Relaxed structures from a DFT study of atomic Zn adsorbed on Ni(111)

They can include metastable forms and reference structures, such as a clean host or a free molecule. Learned potentials proposed many of the starting structures, and made any amorphous part.

A slab (Ni64Zn, net moment 39.1 μB), relaxed in rev-vdW-DF2 with the first 32 atoms held:
65
Lattice="9.8909 0 0 -4.9455 8.5658 0 0 0 20" pbc="T T F"
Ni 0 0 6
Ni 2.473 0 6
Ni 4.946 0 6
Ni 7.418 0 6
Ni -1.236 2.141 6
Ni 1.236 2.141 6
Ni 3.709 2.141 6
Ni 6.182 2.141 6
Ni -2.473 4.283 6
Ni 0 4.283 6
Ni 2.473 4.283 6
Ni 4.946 4.283 6
Ni -3.709 6.424 6
Ni -1.236 6.424 6
Ni 1.236 6.424 6
Ni 3.709 6.424 6
Ni 0 1.428 8.019
Ni 2.473 1.428 8.019
Ni 4.946 1.428 8.019
Ni 7.418 1.428 8.019
Ni -1.236 3.569 8.019
Ni 1.236 3.569 8.019
Ni 3.709 3.569 8.019
Ni 6.182 3.569 8.019
Ni -2.473 5.71 8.019
Ni 0 5.71 8.019
Ni 2.473 5.71 8.019
Ni 4.946 5.71 8.019
Ni -3.709 7.852 8.019
Ni -1.236 7.852 8.019
Ni 1.236 7.852 8.019
Ni 3.709 7.852 8.019
Ni 1.241 0.712 10.031
Ni 3.715 0.709 10.034
Ni 6.185 0.709 10.035
Ni 8.658 0.712 10.032
Ni 0.005 2.855 10.031
Ni 2.476 2.855 10.034
Ni 4.95 2.853 10.032
Ni 7.424 2.855 10.035
Ni -1.231 4.995 10.026
Ni 1.24 4.995 10.026
Ni 3.711 4.994 10.034
Ni 6.189 4.994 10.034
Ni -2.467 7.135 10.03
Ni 0.004 7.135 10.026
Ni 2.475 7.135 10.031
Ni 4.95 7.136 10.031
Ni 2.472 0.002 12.027
Ni 4.95 0.001 12.036
Ni 7.427 0.002 12.029
Ni 1.243 2.133 12.028
Ni 3.715 2.139 12.03
Ni 6.186 2.139 12.03
Ni 8.657 2.133 12.029
Ni -2.471 4.279 12.036
Ni 0.005 4.255 12.03
Ni 2.481 4.279 12.035
Ni 4.95 4.279 12.03
Ni -1.254 6.435 12.029
Ni 1.263 6.434 12.031
Ni 3.72 6.423 12.028
Ni 6.18 6.424 12.027
Ni -4.942 8.564 12.029
Zn 0.001 5.71 13.96

A slab (Ni64Zn, net moment 39.1 μB), relaxed in rev-vdW-DF2 with the first 32 atoms held:
65
Lattice="9.8909 0 0 -4.9455 8.5658 0 0 0 20" pbc="T T F"
Ni 0 0 6
Ni 2.473 0 6
Ni 4.946 0 6
Ni 7.418 0 6
Ni -1.236 2.141 6
Ni 1.236 2.141 6
Ni 3.709 2.141 6
Ni 6.182 2.141 6
Ni -2.473 4.283 6
Ni 0 4.283 6
Ni 2.473 4.283 6
Ni 4.946 4.283 6
Ni -3.709 6.424 6
Ni -1.236 6.424 6
Ni 1.236 6.424 6
Ni 3.709 6.424 6
Ni 0 1.428 8.019
Ni 2.473 1.428 8.019
Ni 4.946 1.428 8.019
Ni 7.418 1.428 8.019
Ni -1.236 3.569 8.019
Ni 1.236 3.569 8.019
Ni 3.709 3.569 8.019
Ni 6.182 3.569 8.019
Ni -2.473 5.71 8.019
Ni 0 5.71 8.019
Ni 2.473 5.71 8.019
Ni 4.946 5.71 8.019
Ni -3.709 7.852 8.019
Ni -1.236 7.852 8.019
Ni 1.236 7.852 8.019
Ni 3.709 7.852 8.019
Ni 1.238 0.71 10.037
Ni 3.716 0.71 10.037
Ni 6.186 0.708 10.032
Ni 8.659 0.708 10.033
Ni 0.005 2.853 10.033
Ni 2.477 2.856 10.037
Ni 4.95 2.852 10.032
Ni 7.423 2.851 10.033
Ni -1.23 4.995 10.033
Ni 1.244 4.996 10.033
Ni 3.711 4.995 10.032
Ni 6.185 4.995 10.032
Ni -2.468 7.136 10.032
Ni 0.007 7.137 10.032
Ni 2.477 7.136 10.024
Ni 4.948 7.137 10.032
Ni 0.009 0 12.04
Ni 4.945 0 12.038
Ni 7.422 0.027 12.031
Ni -1.229 2.145 12.03
Ni 1.241 2.139 12.033
Ni 3.713 2.139 12.032
Ni 6.184 2.145 12.029
Ni -2.468 4.28 12.03
Ni 0.001 4.275 12.03
Ni 2.477 4.276 12.04
Ni 4.955 4.275 12.029
Ni -3.698 6.42 12.029
Ni -1.239 6.421 12.029
Ni 1.215 6.407 12.031
Ni 3.74 6.407 12.031
Ni -2.469 8.564 12.032
Zn 2.478 7.135 13.954
